Relaxed surfaces of BaMgSe2 (Pnma)

Miller indices refer to the conventional cell with roughly a = 7.5 Å, b = 4.3 Å, c = 14.6 Å. A slab's termination, or an adsorbate's site, needn't be the most stable one. Unless it was free, the lattice is the bulk crystal's, which may come from another functional.

A (101) slab (8 Ba, 8 Mg and 16 Se atoms), relaxed in r2SCAN:
32
Lattice="4.307 0 0 0 16.464 0 0 0 28.2349" pbc="T T F"
Mg 3.23 15.503 8.323
Se 3.23 1.421 8.72
Se 1.077 14.244 8.737
Ba 3.23 7.55 9.028
Se 1.077 9.847 9.248
Se 1.077 5.159 9.486
Mg 3.23 3.697 9.734
Ba 3.23 12.197 10.298
Ba 1.077 0.696 11.123
Mg 1.077 9.202 11.75
Se 3.23 2.984 12.245
Se 3.23 7.852 12.259
Se 3.23 15.002 12.498
Se 1.077 11.52 12.749
Ba 1.077 5.415 13.001
Mg 1.077 13.998 13.485
Mg 3.23 2.466 14.75
Ba 3.23 11.049 15.234
Se 3.23 4.944 15.486
Se 1.077 1.462 15.737
Se 1.077 8.612 15.976
Se 1.077 13.48 15.99
Mg 3.23 7.262 16.485
Ba 3.23 15.768 17.112
Ba 1.077 4.267 17.937
Mg 1.077 12.767 18.501
Se 3.23 11.305 18.749
Se 3.23 6.617 18.987
Ba 1.077 8.914 19.207
Se 3.23 2.22 19.498
Se 1.077 15.043 19.515
Mg 1.077 0.962 19.912

A (101) slab (8 Ba, 8 Mg and 16 Se atoms), relaxed in r2SCAN with the first 14 atoms held:
32
Lattice="4.307 0 0 0 16.464 0 0 0 28.6304" pbc="T T F"
Se 3.23 4.94 12.192
Ba 3.23 11.067 12.205
Se 1.077 1.415 12.432
Se 1.077 13.553 12.925
Se 1.077 8.637 12.958
Mg 3.23 7.252 13.253
Ba 3.23 15.868 13.99
Ba 1.077 4.102 14.64
Mg 1.077 12.718 15.377
Se 3.23 6.418 15.706
Se 3.23 11.333 15.673
Se 3.23 2.091 16.198
Ba 1.077 8.903 16.425
Se 1.077 15.03 16.438
Se 3.23 2.883 8.946
Ba 1.077 0.594 8.953
Se 3.23 7.621 9.374
Ba 1.077 5.247 9.737
Se 3.23 14.946 9.735
Se 1.077 11.262 9.779
Mg 1.077 8.847 9.983
Mg 1.077 13.642 10.353
Mg 3.23 2.517 11.498
Mg 1.077 0.989 17.132
Mg 3.23 6.328 18.277
Mg 3.23 11.124 18.647
Se 1.077 5.024 18.895
Se 3.23 8.709 18.851
Ba 3.23 14.723 18.894
Se 1.077 12.349 19.257
Se 1.077 0.623 19.685
Ba 3.23 2.912 19.677

A (001) slab (4 Ba, 4 Mg and 8 Se atoms), relaxed in r2SCAN:
16
Lattice="4.307 0 0 0 7.5977 0 0 0 29.2675" pbc="T T F"
Se 1.077 5.912 8.032
Mg 3.23 5.416 9.213
Ba 1.077 1.158 9.476
Se 3.23 3.291 10.744
Se 3.23 7.148 11.276
Ba 1.077 5.079 12.644
Mg 3.23 1.606 12.765
Se 1.077 2.02 14.107
Se 3.23 5.578 15.161
Mg 1.077 5.991 16.502
Ba 3.23 2.519 16.624
Se 1.077 0.45 17.991
Se 1.077 4.307 18.524
Ba 3.23 6.439 19.792
Mg 1.077 2.182 20.054
Se 3.23 1.686 21.235

A (100) slab (8 Ba, 8 Mg and 16 Se atoms), relaxed in r2SCAN:
32
Lattice="4.307 0 0 0 14.6061 0 0 0 31.6033" pbc="T T F"
Se 1.077 0.368 8.046
Mg 3.23 1.713 8.363
Ba 3.23 12.618 8.98
Se 3.23 3.646 9.8
Se 1.077 10.804 10.338
Ba 1.077 2.035 11.714
Mg 3.23 5.377 11.653
Se 3.23 14.073 11.859
Se 1.077 6.753 12.13
Mg 1.077 12.637 12.165
Ba 3.23 9.258 12.447
Se 3.23 3.637 13.609
Se 1.077 11.164 14.214
Ba 1.077 5.472 15.355
Mg 3.23 2.042 15.58
Se 1.077 0.666 15.836
Se 3.23 7.969 15.767
Mg 1.077 9.346 16.024
Ba 3.23 12.775 16.248
Se 3.23 3.861 17.389
Se 1.077 10.94 17.995
Ba 1.077 1.955 19.156
Mg 3.23 5.334 19.438
Se 3.23 14.056 19.473
Se 1.077 6.77 19.744
Ba 3.23 9.338 19.89
Mg 1.077 12.68 19.95
Se 3.23 3.5 21.265
Se 1.077 10.95 21.803
Ba 1.077 5.315 22.623
Mg 1.077 9.017 23.24
Se 3.23 7.671 23.557

A (201) slab (12 Ba, 12 Mg and 24 Se atoms), relaxed in r2SCAN with the first 22 atoms held:
48
Lattice="4.307 0 0 0 30.1841 0 0 0 29.4255" pbc="T T F"
Se 1.077 15.183 12.285
Se 3.23 29.137 12.43
Se 3.23 18.672 12.838
Se 3.23 3.28 12.916
Mg 1.077 27.911 13.138
Ba 3.23 12.875 13.354
Se 3.23 8.079 13.982
Mg 1.077 9.494 14.003
Ba 1.077 5.542 14.172
Ba 3.23 24.642 14.219
Mg 3.23 20.69 14.389
Se 1.077 22.106 14.41
Ba 1.077 17.309 15.037
Mg 3.23 2.274 15.253
Se 1.077 26.904 15.475
Se 1.077 11.512 15.553
Se 1.077 1.048 15.962
Se 3.23 15.001 16.106
Se 3.23 4.537 16.515
Se 3.23 19.328 16.593
Mg 1.077 13.775 16.815
Ba 3.23 28.924 17.031
Mg 3.23 0.25 8.321
Se 1.077 29.073 8.487
Se 3.23 2.502 9.192
Ba 3.23 26.998 10.029
Mg 3.23 4.588 10.625
Se 1.077 6.081 10.717
Ba 3.23 8.622 10.865
Ba 1.077 1.316 11.415
Se 1.077 10.759 11.731
Se 1.077 25.657 11.804
Mg 3.23 16.473 11.949
Ba 1.077 21.48 17.491
Se 3.23 24.048 17.653
Mg 1.077 25.534 17.741
Ba 3.23 10.598 17.817
Se 1.077 7.995 18.028
Mg 3.23 6.54 18.084
Ba 1.077 3.258 18.732
Se 1.077 12.676 19.155
Se 1.077 27.609 19.19
Se 3.23 0.977 19.893
Mg 1.077 29.824 20.114
Se 3.23 5.266 20.347
Mg 1.077 11.179 21.032
Ba 1.077 7.376 21.18
Se 3.23 9.882 21.566
